Relaxed structures: bilayer TaFe2Te3

The layers stand free in vacuum.

One layer alone (4 Fe, 2 Ta and 6 Te atoms), relaxed in r2SCAN+rVV10:
12
Lattice="3.6739 0 0 0 10.9318 0 0 0 25.92" pbc="T T F"
Te 2.755 4.826 14.546
Te 0.918 1.109 14.656
Te 0.918 8.328 14.651
Fe 0.918 3.448 15.869
Ta 0.918 6.16 16.326
Fe 2.755 8.287 16.547
Fe 0.918 10.202 16.522
Ta 2.755 1.397 16.743
Fe 2.755 4.109 17.199
Te 2.755 6.448 18.413
Te 2.755 10.161 18.418
Te 0.918 2.731 18.523
